Relaxed structures from a DFT study of interstitial H in amorphous In-Ga-Zn oxide (In:Ga:Zn = 2:1:2)

They can include metastable forms and reference structures, such as a clean host or a free molecule. Learned potentials proposed many of the starting structures, and made any amorphous part.

A periodic cell (Ga14HIn28O91Zn28, charge -1), relaxed in HSE06:
162
Lattice="12.712 0 0 0 12.712 0 0 0 12.712" pbc="T T T"
Ga 1.874 4.281 0.005
In 8.981 5.607 0.311
O 7.835 7.345 0.328
In 0.463 11.878 0.265
O 7.981 1.885 0.614
O 0.372 5.518 0.675
O 10.317 0.369 0.794
O 10.02 3.539 0.764
Zn 11.896 3.796 0.815
Zn 3.535 6.41 0.928
In 1.327 8.762 0.894
O 9.753 9.771 1.01
O 7.434 11.688 1.033
O 5.258 2.081 1.136
Zn 6.169 8.249 1.298
Ga 10.846 8.395 1.389
Zn 3.752 11.127 1.457
O 7.405 4.511 1.64
O 2.702 4.615 1.646
O 10.351 6.646 1.607
O 0.16 0.57 1.713
O 1.828 10.746 1.712
Zn 6.532 0.566 1.758
O 5.201 6.639 1.877
Zn 3.884 3.178 2.11
O 4.546 9.49 2.112
O 2.07 7.286 2.284
Zn 8.368 10.367 2.254
In 8.771 2.976 2.414
O 12.297 8.961 2.457
O 12.636 3.439 2.644
In 11.122 0.115 2.728
O 2.712 1.761 2.665
O 4.981 12.125 2.678
Ga 0.94 1.869 2.815
In 1.1 5.336 2.824
Ga 6.295 5.506 2.78
O 6.972 9.228 2.914
O 7.264 1.683 3.333
O 9.57 11.54 3.277
O 5.153 4.106 3.444
In 3.528 8.291 3.43
Ga 5.688 10.552 3.503
Zn 10.349 6.332 3.586
Zn 1.323 10.676 3.554
Zn 3.715 0.502 3.717
O 9.967 1.58 3.694
O 9.703 4.383 3.704
O 12.342 6.325 3.881
O 9.712 8.387 3.95
Ga 0.128 8.045 3.97
O 7.383 6.218 4.071
O 12.242 11.42 4.089
Ga 5.96 2.624 4.289
Zn 7.809 8.124 4.323
O 0.045 1.391 4.362
O 2.19 4.625 4.431
O 1.706 8.921 4.425
In 8.426 0.205 4.514
In 11.194 3.098 4.556
In 10.594 10.134 4.596
O 6.971 11.409 4.605
O 2.31 12.158 4.63
Zn 3.965 5.208 4.82
O 4.421 7.068 4.764
O 4.46 9.925 4.792
O 4.818 1.42 4.993
Ga 0.548 12.5 5.299
In 8.323 4.933 5.468
O 6.83 3.469 5.628
O 12.011 8.669 5.594
O 10.085 6.146 5.796
Zn 1.649 3.672 5.879
O 9.555 11.354 5.934
O 12.331 3.7 6.183
In 5.002 8.407 6.233
O 7.091 8.757 6.194
O 9.622 3.377 6.258
In 3.327 11.161 6.262
O 7.761 0.631 6.486
Zn 5.792 0.672 6.508
Zn 1.418 8.775 6.473
O 1.139 10.8 6.501
Ga 10.894 7.593 6.574
In 7.464 10.875 6.6
O 4.061 4.738 6.675
O 12.393 0.26 6.827
O 1.788 2.249 7.074
O 5.395 11.515 7.095
Zn 10.472 12.464 7.139
O 3.34 9.3 7.19
O 7.448 5.658 7.325
Zn 8.659 2.144 7.446
In 5.804 3.915 7.387
In 10.752 4.718 7.385
O 9.64 8.607 7.428
O 1.758 7.09 7.467
H 5.251 7.26 7.639
Zn 7.897 7.551 7.603
O 4.944 1.916 7.824
In 12.48 2.164 7.776
Ga 3.142 1.534 8.044
O 2.885 12.391 8.043
In 3.703 6.222 8.126
O 11.531 6.642 8.052
O 10.378 1.407 8.181
In 0.629 11.659 8.327
O 8.277 10.71 8.52
O 7.365 2.989 8.647
In 0.646 5.827 8.731
O 11.076 11.355 8.7
Ga 9.932 9.88 8.751
O 12.22 3.97 8.893
Zn 4.691 11.624 8.944
Zn 2.543 9.103 8.984
O 2.457 4.957 9.238
O 9.655 4.951 9.157
O 5.363 4.928 9.259
O 0.761 9.879 9.383
O 0.192 0.794 9.491
Zn 6.172 1.723 9.497
In 7.583 5.042 9.498
O 8.099 7.272 9.643
Zn 10.205 6.901 9.719
O 3.582 7.621 9.737
O 2.964 2.077 9.772
In 10.849 0.399 10.037
O 3.788 10.315 10.044
Zn 7.725 11.845 9.973
O 5.986 12.606 9.982
O 10.685 8.884 10.143
In 3.88 3.907 10.407
Zn 10.855 4.009 10.424
O 0.503 6.729 10.607
Ga 12.281 9.689 10.885
O 9.032 0.209 11.023
In 1.265 1.878 10.954
Zn 2.381 6.764 10.976
O 10.735 2.237 11.112
O 5.41 2.547 11.137
Zn 4.265 8.727 11.207
In 7.707 8.391 11.327
O 8.012 10.412 11.325
Zn 2.739 11.2 11.289
O 10.608 5.802 11.492
O 7.743 4.632 11.551
O 11.555 11.376 11.595
O 1.954 0.142 11.886
O 3.237 5.293 11.893
O 0.366 3.413 11.979
O 1.145 10.14 11.971
Ga 12.187 6.497 12.101
In 4.157 1.168 12.248
O 5.855 9.035 12.159
O 2.847 2.723 12.262
Zn 6.25 10.971 12.37
Ga 9.624 1.771 12.482
O 2.935 7.971 12.505
In 9.458 11.43 12.511
O 4.439 11.844 12.474
O 12.091 8.298 12.588
In 6.631 3.31 12.674

A periodic cell (Ga14HIn28O91Zn28, charge -1), relaxed in r2SCAN:
162
Lattice="12.712 0 0 0 12.712 0 0 0 12.712" pbc="T T T"
Ga 1.792 4.238 0.009
In 6.527 3.471 0.055
O 12.083 8.289 0.07
In 0.492 11.874 0.317
In 8.976 5.633 0.413
O 7.97 7.459 0.445
O 7.872 1.939 0.578
O 10.229 0.44 0.697
O 0.356 5.497 0.715
O 9.967 3.525 0.774
Zn 11.826 3.813 0.801
Zn 3.618 6.296 0.807
O 7.364 11.662 0.762
O 5.205 1.99 0.954
In 1.306 8.791 0.955
O 9.748 9.828 1.001
Zn 6.118 8.268 1.246
O 5.401 6.45 1.361
Zn 3.726 11.149 1.469
Zn 6.471 0.557 1.599
O 2.726 4.703 1.638
Ga 10.739 8.434 1.595
O 0.115 0.637 1.74
O 10.447 6.601 1.651
Zn 3.743 2.988 1.835
O 7.4 4.544 1.76
O 1.791 10.779 1.781
O 4.491 9.44 2.043
Zn 8.277 10.455 2.085
In 8.706 2.956 2.419
O 1.77 7.429 2.535
In 11.002 0.14 2.604
O 12.584 3.456 2.608
O 12.191 9.16 2.641
O 4.962 12.116 2.7
Ga 0.944 1.925 2.791
In 1.048 5.325 2.816
Ga 6.099 5.559 2.786
O 6.963 9.275 2.815
O 2.712 1.782 2.906
O 9.461 11.576 3.187
O 7.222 1.606 3.278
O 5.079 3.988 3.301
In 3.471 8.353 3.487
Ga 5.68 10.54 3.481
Zn 10.436 6.348 3.634
O 9.822 8.428 3.642
Zn 1.313 10.771 3.636
O 9.965 1.602 3.707
O 9.678 4.436 3.685
Zn 3.663 0.386 3.891
Ga 0.278 8.034 3.876
O 12.366 6.341 4.002
O 4.601 6.718 4.016
O 7.229 6.339 4.1
Zn 7.985 8.235 4.126
O 12.21 11.652 4.102
Ga 5.918 2.573 4.225
In 10.676 10.184 4.426
In 8.375 0.187 4.55
O 0.217 1.713 4.523
O 2.038 4.575 4.493
In 11.132 3.148 4.563
Zn 3.841 4.984 4.586
O 1.703 9.03 4.588
O 4.54 9.731 4.699
O 6.89 11.395 4.662
O 2.215 12.102 4.76
O 4.806 1.412 5.051
Ga 0.587 0.059 5.239
In 8.343 4.984 5.368
O 6.801 3.542 5.498
O 11.985 8.768 5.631
Zn 1.441 3.336 5.681
In 5.802 7.117 5.746
O 10.038 6.299 5.78
O 9.564 11.342 5.831
O 7.342 8.644 5.99
O 12.242 3.68 6.231
O 9.553 3.465 6.269
O 4.515 5.388 6.376
O 7.671 0.709 6.481
Zn 1.099 8.771 6.493
Zn 5.702 0.679 6.594
In 4.033 10.171 6.614
In 7.485 10.751 6.566
Ga 10.877 7.704 6.662
O 12.576 12.651 6.897
O 7.272 5.925 7.024
O 1.723 2.175 7.118
O 4.654 8.209 7.123
Zn 10.573 12.206 7.167
In 5.837 4.047 7.291
O 2.113 10.209 7.301
O 5.453 11.523 7.327
Zn 8.65 2.132 7.4
In 10.747 4.77 7.385
O 1.702 7.411 7.704
Zn 8.016 7.652 7.653
O 9.684 8.662 7.66
In 12.416 2.127 7.816
O 4.864 2.16 7.822
O 10.395 1.33 7.994
In 3.722 6.566 8.018
O 11.614 6.629 7.992
Ga 3.103 1.693 8.219
O 8.193 10.801 8.458
In 1.004 11.757 8.464
O 2.92 12.607 8.476
O 7.378 3.136 8.6
O 2.566 4.943 8.709
In 0.692 5.814 8.75
O 12.197 3.987 8.923
O 10.924 11.338 8.869
Zn 2.285 9.033 9.037
O 9.621 5.063 9.136
O 5.419 5.212 9.091
Ga 9.771 9.897 9.139
Zn 4.626 11.799 9.18
O 0.103 0.853 9.514
Zn 6.141 2.019 9.54
O 0.655 10.006 9.479
In 7.559 5.133 9.6
O 8.038 7.273 9.64
Zn 10.283 6.904 9.739
O 3.479 7.617 9.849
In 10.721 0.42 9.969
O 2.886 2.338 9.955
O 3.712 10.247 9.968
Zn 7.586 11.669 10.064
In 3.878 4.221 10.175
O 10.884 8.711 10.179
O 5.414 0.469 10.288
Zn 10.889 4.079 10.46
H 6.199 10.935 10.474
O 0.44 6.645 10.665
O 8.856 0.179 10.944
O 8.762 10.125 10.869
In 1.141 1.88 11.037
O 10.531 2.277 10.995
Ga 12.258 9.72 10.958
O 5.337 3.045 11.108
Zn 2.233 6.94 11.135
Zn 4.332 8.749 11.162
Zn 2.716 11.142 11.283
In 7.804 8.384 11.383
O 10.579 5.78 11.546
O 7.752 4.712 11.627
O 1.827 0.074 11.736
O 11.575 11.381 11.688
O 3.025 5.25 11.757
In 4.15 1.263 11.874
O 0.224 3.489 11.9
O 1.164 10.079 12.017
O 5.931 9.066 12.115
Ga 12.113 6.532 12.206
Zn 6.036 11.095 12.165
Ga 9.488 1.842 12.422
In 9.497 11.423 12.407
O 4.252 11.852 12.472
O 2.968 7.935 12.644
O 2.607 2.528 12.684

A periodic cell (Ga14HIn28O91Zn28, charge -1), relaxed in HSE06:
162
Lattice="12.712 0 0 0 12.712 0 0 0 12.712" pbc="T T T"
Ga 1.805 4.214 0.007
In 6.563 3.45 0.055
O 12.11 8.203 0.226
In 0.464 11.871 0.307
In 8.974 5.647 0.411
O 7.935 7.443 0.415
O 7.894 1.93 0.587
O 10.231 0.411 0.701
O 0.357 5.453 0.709
O 9.976 3.504 0.785
Zn 11.837 3.786 0.796
Zn 3.619 6.286 0.799
O 7.367 11.661 0.76
In 1.329 8.779 0.898
O 5.232 1.997 0.962
O 9.768 9.832 1.009
Zn 6.095 8.269 1.248
O 5.382 6.455 1.408
Zn 3.713 11.144 1.477
Zn 6.486 0.555 1.617
O 2.721 4.693 1.631
Ga 10.743 8.424 1.62
O 10.367 6.604 1.692
O 1.754 10.75 1.733
O 0.1 0.6 1.76
Zn 3.746 2.98 1.837
O 7.402 4.531 1.753
O 4.459 9.432 2.05
Zn 8.283 10.451 2.082
In 8.712 2.957 2.421
O 1.749 7.452 2.515
In 10.978 0.13 2.61
O 12.591 3.447 2.603
O 12.106 9.208 2.745
O 4.955 12.107 2.704
Ga 0.928 1.913 2.783
In 1.042 5.321 2.801
Ga 6.11 5.533 2.785
O 6.946 9.291 2.809
O 2.695 1.778 2.886
O 9.447 11.578 3.205
O 7.236 1.614 3.292
O 5.083 3.989 3.32
In 3.453 8.358 3.496
Ga 5.672 10.543 3.49
Zn 1.258 10.765 3.596
O 9.965 1.597 3.71
O 9.662 4.416 3.708
Zn 10.422 6.349 3.658
O 9.78 8.418 3.696
Zn 3.65 0.395 3.889
Ga 0.273 8.035 3.859
O 12.365 6.346 3.972
O 7.207 6.321 4.11
O 4.566 6.743 4.062
Zn 7.942 8.233 4.131
O 12.172 11.671 4.102
Ga 5.928 2.576 4.238
In 10.677 10.163 4.418
O 0.21 1.729 4.522
O 2.028 4.583 4.48
In 8.374 0.177 4.555
In 11.104 3.136 4.58
Zn 3.829 4.996 4.6
O 1.687 9.032 4.569
O 4.523 9.744 4.694
O 6.889 11.393 4.676
O 2.169 12.113 4.694
O 4.819 1.402 5.041
Ga 0.559 0.063 5.205
In 8.34 4.98 5.38
O 6.8 3.548 5.509
Zn 1.398 3.327 5.643
O 11.983 8.764 5.664
O 10.044 6.279 5.803
In 5.796 7.089 5.755
O 9.577 11.317 5.841
O 7.316 8.639 6.003
O 12.216 3.667 6.231
O 9.549 3.475 6.287
O 4.508 5.376 6.402
O 7.692 0.712 6.473
Zn 1.116 8.79 6.481
Zn 5.719 0.671 6.583
In 4.106 10.138 6.624
In 7.508 10.735 6.556
Ga 10.879 7.694 6.671
O 12.589 12.653 6.878
O 7.261 5.923 7.011
O 1.72 2.209 7.12
O 4.675 8.185 7.136
Zn 10.595 12.188 7.177
In 5.857 4.062 7.303
O 2.182 10.219 7.26
O 5.481 11.515 7.332
Zn 8.664 2.13 7.414
In 10.744 4.774 7.393
O 1.701 7.422 7.705
Zn 7.988 7.647 7.67
O 9.684 8.602 7.708
In 12.421 2.143 7.825
O 4.888 2.181 7.808
O 10.418 1.322 8.001
In 3.708 6.567 8.016
O 11.623 6.619 7.998
Ga 3.123 1.745 8.191
In 1.1 11.82 8.371
O 2.975 12.658 8.431
O 8.165 10.734 8.456
O 7.391 3.146 8.61
O 2.565 4.98 8.755
In 0.69 5.827 8.761
O 12.192 3.999 8.917
O 10.884 11.327 8.892
Zn 2.308 9.063 9.002
O 9.62 5.077 9.138
O 5.437 5.2 9.108
Ga 9.751 9.876 9.142
Zn 4.644 11.82 9.18
O 0.699 10.11 9.39
O 0.127 0.863 9.489
Zn 6.129 2.043 9.545
In 7.569 5.124 9.625
Zn 10.308 6.922 9.74
O 8.018 7.26 9.658
O 3.481 7.641 9.828
O 2.9 2.369 9.925
In 10.747 0.418 9.976
O 3.705 10.28 9.972
Zn 7.619 11.649 10.057
In 3.896 4.228 10.187
O 10.938 8.744 10.181
O 5.408 0.489 10.303
Zn 10.866 4.077 10.451
H 6.208 10.949 10.481
O 0.451 6.638 10.677
Ga 12.265 9.874 10.805
O 8.881 0.152 10.938
O 8.767 10.088 10.878
In 1.185 1.871 11.008
O 10.525 2.269 10.997
O 5.353 3.062 11.126
Zn 2.259 6.918 11.107
Zn 4.323 8.771 11.146
Zn 2.689 11.161 11.279
In 7.763 8.38 11.375
O 7.777 4.696 11.637
O 10.591 5.788 11.555
O 11.567 11.454 11.643
O 1.782 0.067 11.741
O 3.034 5.239 11.762
In 4.197 1.27 11.896
O 0.26 3.435 11.914
O 1.094 10.068 11.966
O 5.916 9.072 12.112
Ga 12.132 6.522 12.217
Zn 6.018 11.1 12.18
Ga 9.513 1.831 12.441
In 9.495 11.407 12.4
O 4.231 11.863 12.479
O 2.976 7.93 12.618
O 2.658 2.518 12.654

A periodic cell (Ga14HIn28O91Zn28, charge -1), relaxed in r2SCAN:
162
Lattice="12.712 0 0 0 12.712 0 0 0 12.712" pbc="T T T"
In 6.492 3.437 0.068
O 11.908 8.257 0.052
In 0.549 11.888 0.272
In 8.916 5.654 0.423
O 7.909 7.472 0.405
O 7.85 1.966 0.6
O 0.329 5.549 0.673
O 10.181 0.598 0.785
O 9.93 3.617 0.789
Zn 11.807 3.802 0.783
Zn 3.567 6.381 0.799
O 9.697 9.824 0.934
In 1.199 8.789 0.954
O 5.166 2.073 1.085
O 7.41 11.747 1.062
Zn 6.088 8.258 1.28
Zn 3.762 11.121 1.366
O 5.305 6.483 1.493
O 2.688 4.702 1.597
O 0.145 0.626 1.723
Zn 6.391 0.576 1.726
O 10.365 6.591 1.699
Ga 10.59 8.431 1.7
O 1.796 10.772 1.686
O 7.361 4.554 1.776
Zn 3.8 3.149 1.995
O 4.452 9.458 2.107
Zn 8.317 10.391 2.22
In 8.694 2.961 2.431
O 1.792 7.438 2.541
O 12.224 9.11 2.529
In 11.043 0.166 2.611
O 12.544 3.468 2.607
O 2.685 1.747 2.692
O 4.918 12.112 2.721
Ga 0.919 1.959 2.775
In 1.039 5.348 2.783
Ga 6.103 5.548 2.825
O 6.919 9.233 2.842
O 9.557 11.566 3.223
O 7.222 1.633 3.327
O 5.061 4.03 3.396
Ga 5.651 10.533 3.502
In 3.432 8.428 3.597
O 9.746 8.511 3.552
Zn 1.267 10.752 3.553
O 9.981 1.599 3.736
O 9.646 4.428 3.706
Zn 10.442 6.309 3.667
Zn 3.676 0.491 3.758
Ga 0.246 8.042 3.885
O 12.375 6.316 3.975
Zn 7.942 8.185 4.148
O 12.263 11.641 4.101
O 7.175 6.323 4.163
O 4.514 6.804 4.199
Ga 5.926 2.598 4.279
O 2.087 4.412 4.335
In 8.409 0.182 4.542
O 0.247 1.689 4.512
In 10.667 10.193 4.487
In 11.119 3.161 4.582
O 1.648 9.085 4.609
O 6.981 11.357 4.588
Zn 3.781 5.061 4.694
O 4.484 9.875 4.807
O 2.269 12.104 4.764
O 4.793 1.401 5.049
Ga 0.588 0.049 5.258
In 8.343 5.011 5.409
O 11.9 8.704 5.397
O 6.846 3.519 5.543
Zn 1.418 3.382 5.667
O 10.082 6.322 5.787
In 5.729 7.131 5.889
O 9.566 11.307 5.913
O 7.322 8.605 6.002
O 12.253 3.677 6.237
In 3.634 11.154 6.211
O 9.576 3.487 6.264
O 7.768 0.72 6.474
O 4.515 5.273 6.456
Zn 5.824 0.711 6.583
Zn 1.255 8.562 6.62
In 7.441 10.685 6.553
Ga 11.02 7.742 6.69
O 12.614 12.586 6.917
O 1.748 2.222 7.092
O 7.263 5.892 7.101
Zn 10.586 12.329 7.128
O 5.558 11.513 7.161
In 5.883 3.992 7.345
O 1.772 6.872 7.349
O 2.331 10.006 7.323
Zn 8.688 2.172 7.403
In 10.743 4.799 7.379
O 4.788 8.009 7.487
O 9.674 8.61 7.572
Zn 7.985 7.642 7.674
O 4.982 2.102 7.809
O 3.196 12.511 7.845
In 12.481 2.127 7.856
O 12.456 9.214 7.895
O 10.431 1.372 7.998
Ga 3.186 1.608 8.031
O 11.564 6.637 8.094
In 3.729 6.316 8.178
Zn 3.59 9.146 8.533
O 8.204 10.664 8.521
In 0.671 11.229 8.461
O 7.442 3.115 8.626
In 0.694 5.721 8.728
H 12.55 8.683 8.697
Ga 9.902 9.936 8.827
O 12.146 3.995 8.921
O 10.978 11.422 8.867
O 2.531 4.777 8.997
Zn 4.699 11.828 8.991
O 9.547 5.079 9.1
O 5.371 5.017 9.223
Zn 6.259 1.88 9.504
O 0.044 0.985 9.609
In 7.51 5.13 9.615
Zn 10.154 6.935 9.727
O 8.028 7.304 9.671
O 3.029 1.99 9.827
O 3.494 7.692 9.851
Zn 7.661 11.882 9.907
O 5.982 0.083 10.02
In 10.745 0.535 10.014
O 3.847 10.419 10.051
O 10.541 8.907 10.292
In 3.855 3.947 10.375
Zn 10.783 4.143 10.399
O 0.379 6.708 10.601
Zn 2.115 11.148 10.561
O 8.927 0.289 10.977
In 1.265 1.859 11.002
O 10.496 2.401 11.022
Zn 2.199 6.986 11.026
O 5.412 2.692 11.11
Zn 4.126 8.89 11.32
O 7.934 10.501 11.317
In 7.694 8.457 11.368
O 10.502 5.839 11.503
Ga 11.77 9.655 11.471
O 7.664 4.718 11.647
O 2.004 0.034 11.787
O 3.056 5.361 11.759
O 0.908 10.013 11.825
O 11.41 11.439 11.892
In 4.164 1.142 12.036
O 0.29 3.404 12.004
Ga 12.076 6.506 12.14
O 5.8 9.051 12.176
O 2.808 2.728 12.308
Zn 6.24 11 12.345
Ga 9.462 1.95 12.432
O 2.834 7.993 12.63
In 9.296 11.611 12.579
O 4.589 11.933 12.556
Ga 1.798 4.313 12.675

A periodic cell (Ga14HIn28O91Zn28, charge -1), relaxed in HSE06:
162
Lattice="12.712 0 0 0 12.712 0 0 0 12.712" pbc="T T T"
In 6.513 3.417 0.055
O 11.927 8.234 0.052
In 0.557 11.861 0.279
In 8.918 5.657 0.401
O 7.871 7.438 0.378
O 7.868 1.965 0.598
O 0.33 5.533 0.67
O 10.197 0.587 0.766
O 9.939 3.609 0.795
Zn 11.818 3.803 0.794
Zn 3.564 6.359 0.813
O 9.677 9.807 0.925
In 1.211 8.773 0.955
O 7.429 11.758 1.047
O 5.183 2.102 1.105
Zn 6.062 8.26 1.292
Zn 3.766 11.122 1.378
O 5.287 6.489 1.543
O 2.678 4.691 1.6
O 0.144 0.592 1.738
Zn 6.4 0.574 1.737
O 10.326 6.604 1.698
Ga 10.585 8.437 1.704
O 1.793 10.757 1.688
O 7.367 4.543 1.755
Zn 3.8 3.155 2.039
O 4.432 9.458 2.129
Zn 8.316 10.397 2.215
In 8.695 2.963 2.424
O 1.795 7.441 2.548
O 12.226 9.101 2.509
In 11.032 0.168 2.599
O 12.564 3.457 2.607
O 2.681 1.746 2.712
O 4.923 12.115 2.729
Ga 0.913 1.938 2.77
In 1.049 5.344 2.788
Ga 6.133 5.526 2.813
O 6.905 9.25 2.839
O 9.555 11.583 3.223
O 7.236 1.647 3.332
O 5.078 4.039 3.417
O 9.725 8.555 3.536
Ga 5.644 10.538 3.513
Zn 10.444 6.277 3.647
In 3.42 8.441 3.617
Zn 1.253 10.749 3.555
O 9.986 1.595 3.727
O 9.636 4.405 3.71
Zn 3.677 0.492 3.774
O 12.374 6.316 3.946
Ga 0.231 8.043 3.873
Zn 7.927 8.189 4.137
O 12.25 11.638 4.102
O 7.175 6.317 4.154
Ga 5.944 2.604 4.295
O 2.095 4.437 4.348
O 4.49 6.848 4.266
In 8.403 0.179 4.54
O 0.251 1.682 4.511
In 10.651 10.205 4.482
In 11.092 3.146 4.591
O 1.628 9.076 4.609
O 6.989 11.354 4.589
Zn 3.788 5.087 4.714
O 4.458 9.911 4.804
O 2.261 12.102 4.771
O 4.812 1.404 5.046
Ga 0.579 0.041 5.255
In 8.335 5.023 5.412
O 11.862 8.7 5.365
Zn 1.392 3.361 5.631
O 6.85 3.532 5.558
O 10.074 6.314 5.76
In 5.734 7.131 5.91
O 9.562 11.306 5.908
O 7.32 8.608 6.001
O 12.234 3.662 6.219
In 3.63 11.169 6.223
O 9.571 3.516 6.267
O 7.768 0.741 6.451
O 4.524 5.274 6.48
In 7.431 10.679 6.545
Zn 5.822 0.712 6.597
Zn 1.281 8.57 6.623
Ga 11.002 7.731 6.656
O 12.619 12.585 6.915
O 1.745 2.245 7.097
O 7.26 5.905 7.089
O 5.563 11.508 7.15
Zn 10.596 12.332 7.114
O 2.363 10.005 7.328
Zn 8.679 2.191 7.387
In 5.891 4.002 7.356
In 10.749 4.811 7.367
O 1.795 6.883 7.358
O 4.829 7.999 7.522
O 9.685 8.562 7.609
Zn 7.958 7.658 7.698
O 4.978 2.125 7.815
O 3.235 12.54 7.833
In 12.49 2.145 7.854
O 12.458 9.236 7.851
O 10.44 1.391 7.963
Ga 3.181 1.629 8.033
O 11.595 6.633 8.039
In 3.741 6.327 8.184
Zn 3.609 9.143 8.545
O 8.211 10.629 8.497
In 0.645 11.222 8.463
O 7.442 3.126 8.634
H 12.524 8.704 8.649
In 0.704 5.734 8.713
Ga 9.916 9.932 8.817
O 12.146 4.018 8.891
O 10.956 11.439 8.86
O 2.541 4.819 9.015
Zn 4.707 11.831 8.995
O 9.55 5.119 9.079
O 5.39 5.008 9.236
Zn 6.239 1.891 9.513
O 0.008 1.042 9.62
In 7.522 5.129 9.624
Zn 10.153 6.961 9.712
O 8.004 7.304 9.694
O 2.999 2.034 9.82
O 3.504 7.684 9.861
Zn 7.687 11.85 9.892
O 6.029 0.073 9.976
In 10.72 0.584 9.964
O 3.85 10.425 10.059
O 10.596 8.911 10.267
In 3.862 3.95 10.357
Zn 10.784 4.161 10.377
Zn 2.099 11.145 10.545
O 0.399 6.677 10.597
O 8.965 0.238 10.96
In 1.264 1.842 11.011
O 10.422 2.426 10.985
Zn 2.226 6.937 11.026
O 5.384 2.682 11.131
Zn 4.11 8.888 11.327
O 7.935 10.478 11.315
In 7.648 8.453 11.376
O 10.511 5.842 11.501
Ga 11.802 9.632 11.48
O 7.669 4.701 11.643
O 1.981 0.022 11.79
O 3.07 5.309 11.771
O 0.932 9.988 11.837
O 0.288 3.386 12.001
O 11.434 11.385 11.959
In 4.152 1.165 12.109
Ga 12.093 6.494 12.128
O 5.782 9.069 12.191
Zn 6.248 11.015 12.345
Ga 9.484 1.953 12.445
O 2.771 2.679 12.353
O 2.829 7.958 12.633
In 9.316 11.59 12.564
O 4.599 11.968 12.579
Ga 1.795 4.284 12.682

A periodic cell (Ga14In28O91Zn28), relaxed in r2SCAN:
161
Lattice="12.712 0 0 0 12.712 0 0 0 12.712" pbc="T T T"
O 2.348 2.559 0.141
Ga 1.804 4.35 0.055
O 12.145 8.356 0.148
In 0.452 11.877 0.203
O 7.964 7.445 0.301
In 8.952 5.624 0.366
O 7.92 1.946 0.647
O 9.975 3.579 0.749
O 10.283 0.446 0.757
Zn 11.842 3.865 0.793
O 0.403 5.593 0.791
Zn 3.728 6.298 0.766
In 1.458 8.796 0.839
O 7.338 11.722 0.825
O 9.747 9.798 0.907
O 5.168 2.107 1.055
Zn 6.246 8.291 1.132
Zn 3.808 11.175 1.247
O 5.407 6.58 1.523
O 1.806 10.794 1.545
Zn 6.512 0.609 1.641
O 10.463 6.641 1.631
O 7.413 4.542 1.711
O 2.777 4.809 1.681
O 0.166 0.547 1.765
Ga 10.694 8.488 1.77
Zn 3.787 3.154 2.039
O 4.467 9.515 2.03
Zn 8.307 10.46 2.069
In 8.739 2.948 2.434
In 11.011 0.126 2.64
O 12.625 3.477 2.565
O 1.805 7.546 2.565
O 4.903 12.146 2.604
Ga 0.96 1.941 2.708
O 6.991 9.235 2.743
Ga 6.172 5.527 2.793
O 12.18 9.251 2.814
O 2.727 1.794 2.864
In 1.087 5.389 2.874
O 9.5 11.508 3.188
O 7.267 1.564 3.319
Ga 5.673 10.538 3.287
O 5.14 4.003 3.362
Zn 1.15 10.799 3.356
In 3.592 8.308 3.489
Zn 10.523 6.281 3.609
O 9.996 1.58 3.748
O 9.72 4.409 3.702
O 9.825 8.405 3.657
Zn 3.722 0.465 3.802
O 12.446 6.449 4.032
Ga 0.409 8.155 4.047
O 7.264 6.235 4.137
Zn 7.958 8.129 4.064
O 12.252 11.679 4.101
Ga 5.987 2.552 4.244
O 4.605 6.695 4.196
O 0.304 1.725 4.506
O 2.063 4.459 4.474
O 1.894 9.301 4.512
In 10.71 10.164 4.486
O 6.86 11.355 4.536
In 11.149 3.112 4.608
Zn 3.84 4.95 4.637
In 8.406 0.049 4.658
O 4.741 9.724 4.75
O 2.234 12.113 4.734
O 4.774 1.473 5.044
Ga 0.553 0.066 5.231
In 8.363 4.933 5.442
O 6.859 3.439 5.562
Zn 1.487 3.215 5.687
O 12.115 8.73 5.726
O 10.12 6.191 5.765
In 3.227 10.611 5.838
O 9.725 11.432 5.792
In 5.844 6.892 5.937
O 7.326 8.408 5.924
O 9.604 3.417 6.289
O 12.295 3.627 6.269
In 6.453 10.304 6.279
O 7.633 0.682 6.535
O 4.5 5.155 6.451
Zn 5.682 0.677 6.555
Ga 10.897 7.606 6.597
O 4.851 11.589 6.924
O 12.586 12.643 6.918
Zn 10.477 12.393 7.149
O 1.793 2.061 7.185
O 7.269 5.699 7.162
O 4.559 8.069 7.165
Zn 8.615 2.133 7.387
In 5.855 3.841 7.37
In 10.77 4.714 7.438
Zn 0.721 8.779 7.354
O 9.853 8.801 7.519
O 2.15 10.131 7.504
O 1.635 7.152 7.663
In 12.477 2.101 7.85
Zn 7.955 8.305 7.888
O 10.435 1.412 8.048
O 4.866 1.948 7.994
In 3.639 6.336 8.011
O 11.524 6.648 8.109
O 7.107 10.049 8.21
Ga 3.089 1.594 8.4
Zn 3.536 9.063 8.517
In 1 11.718 8.486
O 7.387 2.988 8.676
O 12.488 10.027 8.718
Ga 10.646 9.815 8.82
O 2.524 4.824 8.906
In 0.651 5.75 8.864
O 9.913 11.502 8.89
Zn 4.793 11.656 8.901
O 2.886 12.52 8.871
O 12.222 3.939 8.957
O 5.41 5.042 9.148
O 9.643 4.924 9.198
Zn 7.881 11.429 9.323
In 7.565 5.137 9.473
O 0.064 0.736 9.556
Zn 6.328 1.648 9.611
O 8.167 7.307 9.612
Zn 10.199 6.84 9.764
O 3.68 7.548 9.813
O 6.26 12.46 9.877
In 10.659 0.506 10.005
O 3.966 10.249 10.003
O 2.813 2.268 10.12
In 3.951 4.063 10.253
O 10.675 8.77 10.375
Zn 10.932 4.071 10.528
O 0.473 6.739 10.74
Zn 2.337 6.91 10.991
Zn 2.805 11.357 11.002
O 8.924 0.5 11.122
In 0.953 1.956 11.103
O 5.334 2.604 11.095
O 8.134 10.518 11.051
O 10.889 2.268 11.174
Zn 4.395 8.704 11.218
In 7.888 8.511 11.306
Ga 12.066 9.564 11.322
O 7.68 4.697 11.554
O 10.6 5.838 11.554
O 1.143 10.069 11.687
O 11.48 11.34 11.683
O 1.842 0.146 11.765
O 0.247 3.739 11.828
O 3.144 5.226 11.789
Zn 6.273 11.245 11.878
O 5.977 9.203 12.08
In 3.9 1.341 12.175
Ga 12.125 6.555 12.275
O 4.379 11.989 12.275
Ga 9.552 1.831 12.429
In 9.351 11.549 12.434
O 3.045 7.909 12.569
In 6.564 3.38 12.695
